Relaxed structures: F-43m ZnTe(100) on P4mm BaTiO3(100)

4 cells of ZnTe(100) on 5 of BaTiO3(100), with [01-1] along [02-1]; the film is strained by +4.9% and +3.3% in the plane and −4.7% along its normal. The learned potential PET-MAD placed the film on the substrate, for up to three pairs of terminations. DFT then relaxed up to 6 Å on each side of the interface, with the rest of the substrate held and the rest of the film rigid, and the same atoms of each slab alone.

The interface (25 Ba, 75 O, 24 Te, 25 Ti and 24 Zn atoms), relaxed in r2SCAN+rVV10:
173
Lattice="-7.9523 4.0379 0 -3.9762 -8.0758 0 0 0 50.4" pbc="T T F"
Ba -3.967 -8.055 7.604
O -5.971 -6.108 7.559
Ba -7.943 -4.018 7.604
Ba -3.967 -4.018 7.604
O -9.947 -2.07 7.559
O -5.971 -2.07 7.559
O -1.995 -2.07 7.559
Ba -7.943 0.02 7.604
Ba -3.966 0.02 7.604
O -5.971 1.968 7.559
O -3.985 -6.096 9.47
Ti -5.949 -6.001 9.452
O -9.943 -4.107 9.462
O -5.966 -4.107 9.462
O -7.961 -2.058 9.47
O -3.985 -2.058 9.47
Ti -9.925 -1.964 9.452
Ti -5.949 -1.964 9.452
Ti -1.972 -1.964 9.452
O -9.943 -0.069 9.462
O -5.966 -0.069 9.462
O -1.99 -0.069 9.462
O -7.961 1.98 9.47
O -3.985 1.98 9.47
Ti -5.949 2.074 9.452
Ba -3.973 -8.062 11.509
O -5.966 -6.103 11.499
Ba -7.949 -4.024 11.509
Ba -3.973 -4.024 11.509
O -9.943 -2.065 11.499
O -5.966 -2.065 11.499
O -1.99 -2.065 11.499
Ba -7.949 0.014 11.509
Ba -3.973 0.014 11.509
O -5.966 1.973 11.499
O -3.976 -6.101 13.469
Ti -5.964 -5.989 13.469
O -9.94 -4.123 13.469
O -5.964 -4.123 13.469
O -7.952 -2.064 13.469
O -3.976 -2.063 13.469
Ti -9.94 -1.951 13.469
Ti -5.964 -1.951 13.469
Ti -1.988 -1.951 13.469
O -9.94 -0.085 13.469
O -5.964 -0.085 13.469
O -1.988 -0.085 13.469
O -7.952 1.974 13.469
O -3.976 1.974 13.469
Ti -5.964 2.087 13.469
Ba -3.976 -8.063 15.458
O -5.964 -6.101 15.458
Ba -7.952 -4.025 15.458
Ba -3.976 -4.025 15.458
O -9.94 -2.064 15.458
O -5.964 -2.063 15.458
O -1.988 -2.063 15.458
Ba -7.952 0.013 15.458
Ba -3.976 0.013 15.458
O -5.964 1.974 15.458
O -3.976 -6.101 17.446
Ti -5.964 -5.989 17.446
O -9.94 -4.123 17.446
O -5.964 -4.123 17.446
O -7.952 -2.064 17.446
O -3.976 -2.063 17.446
Ti -9.94 -1.951 17.446
Ti -5.964 -1.951 17.446
Ti -1.988 -1.951 17.446
O -9.94 -0.085 17.446
O -5.964 -0.085 17.446
O -1.988 -0.085 17.446
O -7.952 1.974 17.446
O -3.976 1.974 17.446
Ti -5.964 2.087 17.446
Ba -3.976 -8.063 19.434
O -5.964 -6.101 19.434
Ba -7.952 -4.025 19.434
Ba -3.976 -4.025 19.434
O -9.94 -2.064 19.434
O -5.964 -2.063 19.434
O -1.988 -2.063 19.434
Ba -7.952 0.013 19.434
Ba -3.976 0.013 19.434
O -5.964 1.974 19.434
O -3.942 -6.108 21.413
Ti -6.031 -5.973 21.417
O -9.931 -4.134 21.431
O -5.956 -4.136 21.41
O -7.926 -2.067 21.419
O -3.932 -2.078 21.433
Ti -9.986 -1.943 21.385
Ti -5.996 -1.935 21.428
Ti -2.019 -1.94 21.403
O -9.922 -0.1 21.418
O -5.934 -0.098 21.416
O -1.983 -0.094 21.419
O -7.923 1.966 21.398
O -3.942 1.975 21.429
Ti -6.02 2.096 21.419
Ba -4.033 -8.042 23.442
O -5.964 -6.094 23.446
Ba -3.977 -4.048 23.378
O -9.979 -2.074 23.414
O -5.966 -2.073 23.406
O -1.905 -2.05 23.406
O -5.989 1.908 23.388
Ba -7.961 -3.962 23.452
Ba -7.895 -0.054 23.461
Ba -3.938 0.029 23.492
O -10.005 -4.138 25.19
O -2.092 -4.149 25.222
O -3.9 -2.069 25.225
Ti -1.818 -2.083 25.304
Ti -9.98 -1.913 25.29
O -4.05 2.005 25.27
Ti -5.931 2.182 25.286
Ti -6.051 -5.818 25.396
O -5.986 -4.053 25.369
Ti -5.649 -2.025 25.386
O -7.919 1.849 25.371
O -6.042 -0.224 25.541
O -4.115 -6.181 25.574
O -8.18 -2.034 25.598
O -1.869 -0.276 25.596
Zn -4.648 -7.548 27.072
Zn -7.422 -0.811 27.09
Te -6.694 -6.262 28.202
Te -5.352 -2.073 28.24
Te -10.601 -4.406 28.312
Te -9.339 0.243 28.329
Zn -9.967 -2.099 29.648
Zn -4.034 -0.126 29.552
Zn -6.004 -4.186 29.701
Zn -7.971 1.949 29.833
Te -7.989 -3.127 31.149
Te -3.998 -5.15 31.157
Te -2.079 -1.07 31.162
Te -5.945 0.887 31.163
Zn -5.004 -7.161 32.594
Zn -8.98 -5.143 32.594
Zn -3.016 -3.123 32.594
Zn -6.992 -1.105 32.594
Te -6.992 -6.151 34.053
Te -10.968 -4.132 34.053
Te -5.003 -2.113 34.053
Te -8.98 -0.094 34.053
Zn -5.998 -4.133 35.494
Zn -9.974 -2.114 35.494
Zn -4.01 -0.095 35.494
Zn -7.986 1.924 35.494
Te -4.009 -5.141 36.953
Te -7.986 -3.122 36.953
Te -2.021 -1.103 36.953
Te -5.997 0.915 36.953
Zn -5.004 -7.161 38.394
Zn -8.98 -5.143 38.394
Zn -3.016 -3.123 38.394
Zn -6.992 -1.105 38.394
Te -6.999 -6.147 39.856
Te -10.961 -4.134 39.856
Te -4.996 -2.115 39.856
Te -8.987 -0.09 39.856
Zn -5.998 -4.132 41.315
Zn -9.975 -2.112 41.314
Zn -4.011 -0.094 41.314
Zn -7.986 1.925 41.315
Te -7.892 -2.934 42.848
Te -1.927 -0.915 42.848
Te -4.096 -5.312 42.851
Zn -8.973 -5.133 42.873
Zn -3.009 -3.114 42.873
Te -6.085 0.745 42.851

The strained slab of F-43m ZnTe(100) alone (24 Te and 24 Zn atoms), relaxed in r2SCAN+rVV10:
48
Lattice="-7.9523 4.0379 0 -3.9762 -8.0758 0 0 0 28" pbc="T T F"
Zn -4.989 -7.171 6.625
Zn -6.976 -1.113 6.624
Te -7.171 -6.06 6.667
Te -10.755 -4.236 6.664
Te -4.79 -2.217 6.664
Te -9.159 -0.003 6.667
Zn -5.976 -4.142 8.181
Zn -9.953 -2.124 8.178
Zn -3.989 -0.105 8.179
Zn -7.964 1.914 8.181
Te -3.992 -5.159 9.661
Te -7.96 -3.122 9.662
Te -1.995 -1.103 9.661
Te -5.98 0.898 9.661
Zn -4.98 -7.171 11.098
Zn -8.956 -5.152 11.098
Zn -2.992 -3.133 11.098
Zn -6.968 -1.114 11.098
Te -6.967 -6.16 12.557
Te -10.943 -4.141 12.557
Te -4.979 -2.123 12.557
Te -8.955 -0.104 12.557
Zn -5.974 -4.143 13.997
Zn -9.95 -2.124 13.997
Zn -3.986 -0.105 13.997
Zn -7.962 1.914 13.997
Te -3.985 -5.151 15.456
Te -7.961 -3.132 15.456
Te -1.997 -1.113 15.456
Te -5.973 0.906 15.456
Zn -4.98 -7.171 16.897
Zn -8.956 -5.152 16.897
Zn -2.992 -3.133 16.897
Zn -6.968 -1.114 16.897
Te -6.974 -6.156 18.359
Te -10.936 -4.144 18.359
Te -4.972 -2.125 18.359
Te -8.963 -0.099 18.359
Zn -5.974 -4.142 19.819
Zn -9.951 -2.122 19.818
Zn -3.986 -0.103 19.818
Zn -7.962 1.915 19.819
Te -4.072 -5.321 21.354
Zn -8.949 -5.143 21.376
Zn -2.985 -3.124 21.376
Te -7.867 -2.944 21.352
Te -1.903 -0.925 21.352
Te -6.06 0.736 21.354

The interface (25 Ba, 75 O, 24 Te, 25 Ti and 24 Zn atoms), relaxed in r2SCAN+rVV10:
173
Lattice="-7.9523 4.0379 0 -3.9762 -8.0758 0 0 0 50.4" pbc="T T F"
O -3.88 -6.147 7.199
O -9.894 -4.188 7.22
O -5.917 -4.189 7.22
O -7.856 -2.109 7.199
O -3.88 -2.109 7.199
O -9.893 -0.151 7.22
O -5.917 -0.151 7.22
O -1.941 -0.151 7.22
O -7.856 1.929 7.199
O -3.88 1.929 7.199
Ti -6.04 -5.98 7.331
Ti -10.016 -1.942 7.331
Ti -6.04 -1.942 7.331
Ti -2.064 -1.942 7.331
Ti -6.04 2.096 7.331
Ba -7.971 -4.029 9.131
Ba -3.995 -4.029 9.131
Ba -7.971 0.009 9.131
Ba -3.995 0.009 9.131
Ba -0.019 0.009 9.131
O -5.942 -6.109 9.211
O -9.918 -2.072 9.211
O -5.942 -2.072 9.211
O -1.966 -2.072 9.211
O -5.942 1.966 9.211
O -3.928 -6.114 11.198
Ti -6.033 -5.975 11.216
O -9.921 -4.141 11.201
O -5.945 -4.141 11.201
O -7.904 -2.076 11.198
O -3.928 -2.076 11.198
Ti -10.009 -1.937 11.216
Ti -6.033 -1.937 11.216
Ti -2.057 -1.937 11.216
O -9.921 -0.103 11.201
O -5.945 -0.103 11.201
O -1.969 -0.103 11.201
O -7.904 1.962 11.198
O -3.928 1.962 11.198
Ti -6.033 2.101 11.216
Ba -3.976 -8.063 13.184
O -5.964 -6.101 13.184
Ba -7.952 -4.025 13.184
Ba -3.976 -4.025 13.184
O -9.94 -2.064 13.184
O -5.964 -2.063 13.184
O -1.988 -2.063 13.184
Ba -7.952 0.013 13.184
Ba -3.976 0.013 13.184
O -5.964 1.974 13.184
O -3.976 -6.101 15.172
Ti -5.964 -5.989 15.172
O -9.94 -4.123 15.172
O -5.964 -4.123 15.172
O -7.952 -2.064 15.172
O -3.976 -2.063 15.172
Ti -9.94 -1.951 15.172
Ti -5.964 -1.951 15.172
Ti -1.988 -1.951 15.172
O -9.94 -0.085 15.172
O -5.964 -0.085 15.172
O -1.988 -0.085 15.172
O -7.952 1.974 15.172
O -3.976 1.974 15.172
Ti -5.964 2.087 15.172
Ba -3.976 -8.063 17.16
O -5.964 -6.101 17.16
Ba -7.952 -4.025 17.16
Ba -3.976 -4.025 17.16
O -9.94 -2.064 17.16
O -5.964 -2.063 17.16
O -1.988 -2.063 17.16
Ba -7.952 0.013 17.16
Ba -3.976 0.013 17.16
O -5.964 1.974 17.16
O -3.976 -6.101 19.148
Ti -5.964 -5.989 19.148
O -9.94 -4.123 19.148
O -5.964 -4.123 19.148
O -7.952 -2.064 19.148
O -3.976 -2.063 19.148
Ti -9.94 -1.951 19.148
Ti -5.964 -1.951 19.148
Ti -1.988 -1.951 19.148
O -9.94 -0.085 19.148
O -5.964 -0.085 19.148
O -1.988 -0.085 19.148
O -7.952 1.974 19.148
O -3.976 1.974 19.148
Ti -5.964 2.087 19.148
Ba -3.98 -8.07 21.124
O -5.962 -6.09 21.114
Ba -7.98 -4.071 21.122
Ba -3.945 -4.071 21.125
O -9.909 -2.073 21.114
O -2.009 -2.072 21.115
Ba -7.978 0.031 21.126
Ba -3.942 0.028 21.13
O -5.959 1.937 21.109
O -5.963 -2.064 21.176
Ti -5.957 -2.021 23.007
O -3.963 -6.11 23.136
O -9.937 -4.127 23.135
O -7.953 1.967 23.13
O -3.967 1.967 23.143
Ti -5.981 -6.027 23.209
O -5.961 -4.073 23.212
O -7.885 -2.1 23.242
O -4.01 -2.08 23.213
Ti -9.953 -1.993 23.193
Ti -1.96 -1.981 23.206
O -9.911 -0.092 23.151
O -5.966 -0.148 23.235
O -1.983 -0.073 23.164
Ti -5.979 2.062 23.19
O -5.959 -6.114 25.047
O -9.948 -2.117 25.032
O -1.948 -2.087 25.048
O -5.972 1.968 25.027
Ba -3.991 -8.062 25.11
Ba -7.997 -4.077 25.088
Ba -3.93 -4.062 25.052
Ba -7.938 -0.043 25.127
Ba -3.986 -0.03 25.11
O -5.87 -2.097 25.651
Zn -5.979 -2.59 27.428
Te -8.282 -2.077 28.526
Te -5.922 1.734 28.546
Te -4.157 -4.12 28.557
Te -2.312 -0.049 28.558
Zn -8.174 2.696 28.845
Zn -5.174 -6.097 30.015
Zn -9.039 -4.154 30.011
Zn -3.219 -2.174 30.047
Zn -7.096 -0.259 30.037
Te -7.135 -5.178 31.541
Te -11.115 -3.168 31.46
Te -9.1 0.882 31.482
Te -5.137 -1.159 31.564
Zn -6.138 -3.167 32.952
Zn -10.114 -1.148 32.952
Zn -4.15 0.871 32.952
Zn -8.126 2.89 32.952
Te -4.149 -4.175 34.411
Te -8.125 -2.156 34.411
Te -2.161 -0.137 34.411
Te -6.137 1.882 34.411
Zn -5.144 -6.195 35.852
Zn -9.12 -4.176 35.852
Zn -3.156 -2.157 35.852
Zn -7.132 -0.138 35.852
Te -7.131 -5.184 37.31
Te -11.107 -3.165 37.31
Te -5.143 -1.146 37.31
Te -9.119 0.873 37.31
Zn -6.138 -3.167 38.751
Zn -10.114 -1.148 38.751
Zn -4.15 0.871 38.751
Zn -8.126 2.89 38.751
Te -4.142 -4.177 40.214
Te -8.132 -2.152 40.214
Te -2.168 -0.133 40.214
Te -6.13 1.88 40.214
Zn -5.144 -6.194 41.673
Zn -9.12 -4.174 41.672
Zn -3.156 -2.155 41.672
Zn -7.132 -0.137 41.673
Te -7.037 -4.996 43.206
Te -11.194 -3.336 43.209
Te -5.23 -1.317 43.209
Zn -10.107 -1.138 43.23
Zn -4.143 0.881 43.23
Te -9.025 1.061 43.206

The interface (25 Ba, 75 O, 24 Te, 25 Ti and 24 Zn atoms), relaxed in r2SCAN+rVV10:
173
Lattice="-7.9523 4.0379 0 -3.9762 -8.0758 0 0 0 53.76" pbc="T T F"
O -3.88 -6.147 7.418
O -9.894 -4.188 7.44
O -5.917 -4.189 7.44
O -7.856 -2.109 7.418
O -3.88 -2.109 7.418
O -9.893 -0.151 7.44
O -5.917 -0.151 7.44
O -1.941 -0.151 7.44
O -7.856 1.929 7.418
O -3.88 1.929 7.418
Ti -6.04 -5.98 7.551
Ti -10.016 -1.942 7.551
Ti -6.04 -1.942 7.551
Ti -2.064 -1.942 7.551
Ti -6.04 2.096 7.551
O -5.942 -6.109 9.431
Ba -7.971 -4.029 9.351
Ba -3.995 -4.029 9.351
O -9.918 -2.072 9.431
O -5.942 -2.072 9.431
O -1.966 -2.072 9.431
Ba -7.971 0.009 9.351
Ba -3.995 0.009 9.351
Ba -0.019 0.009 9.351
O -5.942 1.966 9.431
O -3.928 -6.114 11.418
Ti -6.033 -5.975 11.436
O -9.921 -4.141 11.421
O -5.945 -4.141 11.421
O -7.904 -2.076 11.418
O -3.928 -2.076 11.418
Ti -10.009 -1.937 11.436
Ti -6.033 -1.937 11.436
Ti -2.057 -1.937 11.436
O -9.921 -0.103 11.421
O -5.945 -0.103 11.421
O -1.969 -0.103 11.421
O -7.904 1.962 11.418
O -3.928 1.962 11.418
Ti -6.033 2.101 11.436
Ba -3.976 -8.063 13.404
O -5.964 -6.101 13.404
Ba -7.952 -4.025 13.404
Ba -3.976 -4.025 13.404
O -9.94 -2.064 13.404
O -5.964 -2.063 13.404
O -1.988 -2.063 13.404
Ba -7.952 0.013 13.404
Ba -3.976 0.013 13.404
O -5.964 1.974 13.404
O -3.976 -6.101 15.392
Ti -5.964 -5.989 15.392
O -9.94 -4.123 15.392
O -5.964 -4.123 15.392
O -7.952 -2.064 15.392
O -3.976 -2.063 15.392
Ti -9.94 -1.951 15.392
Ti -5.964 -1.951 15.392
Ti -1.988 -1.951 15.392
O -9.94 -0.085 15.392
O -5.964 -0.085 15.392
O -1.988 -0.085 15.392
O -7.952 1.974 15.392
O -3.976 1.974 15.392
Ti -5.964 2.087 15.392
Ba -3.976 -8.063 17.38
O -5.964 -6.101 17.38
Ba -7.952 -4.025 17.38
Ba -3.976 -4.025 17.38
O -9.94 -2.064 17.38
O -5.964 -2.063 17.38
O -1.988 -2.063 17.38
Ba -7.952 0.013 17.38
Ba -3.976 0.013 17.38
O -5.964 1.974 17.38
O -3.976 -6.101 19.368
Ti -5.964 -5.989 19.368
O -9.94 -4.123 19.368
O -5.964 -4.123 19.368
O -7.952 -2.064 19.368
O -3.976 -2.063 19.368
Ti -9.94 -1.951 19.368
Ti -5.964 -1.951 19.368
Ti -1.988 -1.951 19.368
O -9.94 -0.085 19.368
O -5.964 -0.085 19.368
O -1.988 -0.085 19.368
O -7.952 1.974 19.368
O -3.976 1.974 19.368
Ti -5.964 2.087 19.368
Ba -3.972 -8.065 21.334
O -5.968 -6.105 21.33
Ba -7.947 -4.025 21.333
Ba -3.974 -4.025 21.332
O -9.941 -2.065 21.331
O -5.965 -2.059 21.334
O -1.987 -2.063 21.334
Ba -7.952 0.012 21.335
Ba -3.97 0.01 21.334
O -5.965 1.975 21.343
O -3.98 -6.098 23.353
Ti -5.947 -6.011 23.389
O -9.939 -4.111 23.374
O -5.97 -4.107 23.36
Ti -9.926 -1.958 23.39
O -7.959 -2.048 23.354
O -3.983 -2.049 23.362
Ti -1.969 -1.961 23.395
Ti -5.948 -1.948 23.387
O -9.943 -0.062 23.37
O -5.965 -0.058 23.372
O -1.987 -0.066 23.369
O -7.955 1.982 23.371
O -3.985 1.976 23.369
Ti -5.945 2.072 23.387
Ba -7.924 -4.002 25.228
Ba -3.997 -4.018 25.221
O -5.956 -6.108 25.267
Ba -11.905 -4.017 25.26
O -9.943 -2.069 25.269
O -5.976 -2.057 25.271
O -1.985 -2.055 25.279
Ba -7.955 0.015 25.268
Ba -3.958 0.018 25.271
O -5.973 1.967 25.297
Te -5.109 2.402 28.289
Te -2.44 -3.691 28.427
Zn -8.053 -4.392 30.212
Zn -3.363 -5.11 30.276
Zn -1.99 -2.15 30.329
Zn -5.478 0.96 30.299
Te -5.708 -4.688 31.485
Te -9.656 -2.692 31.555
Te -3.744 -0.612 31.555
Te -7.71 1.387 31.651
Zn -6.672 -6.679 33.015
Zn -10.687 -4.647 33.044
Zn -4.751 -2.665 33.002
Zn -8.688 -0.68 33.033
Te -2.73 -3.669 34.483
Te -6.706 -1.65 34.483
Te -0.742 0.369 34.483
Te -4.718 2.388 34.483
Zn -3.724 -5.689 35.924
Zn -7.701 -3.67 35.924
Zn -1.736 -1.651 35.924
Zn -5.713 0.368 35.924
Te -5.712 -4.678 37.383
Te -9.688 -2.66 37.383
Te -3.724 -0.641 37.383
Te -7.7 1.378 37.383
Zn -4.719 -2.661 38.824
Zn -8.695 -0.642 38.824
Zn -2.73 1.377 38.824
Zn -6.707 3.396 38.824
Te -2.73 -3.669 40.283
Te -6.706 -1.65 40.283
Te -0.742 0.369 40.283
Te -4.718 2.388 40.283
Zn -3.718 -5.669 41.713
Zn -7.71 -3.689 41.716
Zn -1.745 -1.67 41.716
Zn -5.706 0.388 41.713
Te -5.709 -4.672 43.2
Te -9.687 -2.652 43.188
Te -3.723 -0.633 43.188
Te -7.697 1.385 43.2
Zn -6.158 -6.962 44.483
Zn -5.261 -2.378 44.481
Zn -8.146 -0.905 44.483
Zn -7.249 3.679 44.481
Te -6.718 -1.67 46.381
Te -0.753 0.349 46.381

The strained slab of F-43m ZnTe(100) alone (24 Te and 24 Zn atoms), relaxed in r2SCAN+rVV10:
48
Lattice="-7.9523 4.0379 0 -3.9762 -8.0758 0 0 0 32" pbc="T T F"
Te -8.696 -5.672 6.989
Te -2.732 -3.653 6.989
Zn -3.441 -5.118 8.87
Zn -7.97 -4.215 8.869
Zn -2.006 -2.196 8.869
Zn -5.429 0.939 8.87
Te -5.707 -4.667 10.197
Te -9.682 -2.647 10.182
Te -3.718 -0.628 10.182
Te -7.695 1.39 10.197
Zn -10.694 -4.654 11.649
Zn -4.73 -2.635 11.649
Zn -8.667 -0.644 11.65
Zn -6.678 -6.7 11.65
Te -4.709 -7.695 13.107
Te -8.685 -5.676 13.107
Te -2.721 -3.657 13.107
Te -6.697 -1.638 13.107
Zn -3.716 -5.677 14.548
Zn -7.692 -3.658 14.548
Zn -1.728 -1.639 14.548
Zn -5.704 0.38 14.548
Te -5.703 -4.666 16.007
Te -9.679 -2.648 16.007
Te -3.715 -0.629 16.007
Te -7.691 1.39 16.007
Zn -6.698 -6.687 17.448
Zn -10.674 -4.668 17.448
Zn -4.71 -2.649 17.448
Zn -8.686 -0.63 17.448
Te -4.709 -7.695 18.907
Te -8.685 -5.676 18.907
Te -2.721 -3.657 18.907
Te -6.697 -1.638 18.907
Zn -3.709 -5.657 20.338
Zn -7.701 -3.677 20.34
Zn -1.737 -1.658 20.34
Zn -5.697 0.4 20.338
Te -5.701 -4.66 21.825
Te -9.678 -2.64 21.813
Te -3.714 -0.621 21.813
Te -7.689 1.397 21.825
Zn -6.15 -6.95 23.107
Zn -11.217 -4.385 23.105
Zn -5.253 -2.366 23.105
Zn -8.138 -0.893 23.107
Te -6.709 -1.658 25.006
Te -0.745 0.361 25.006
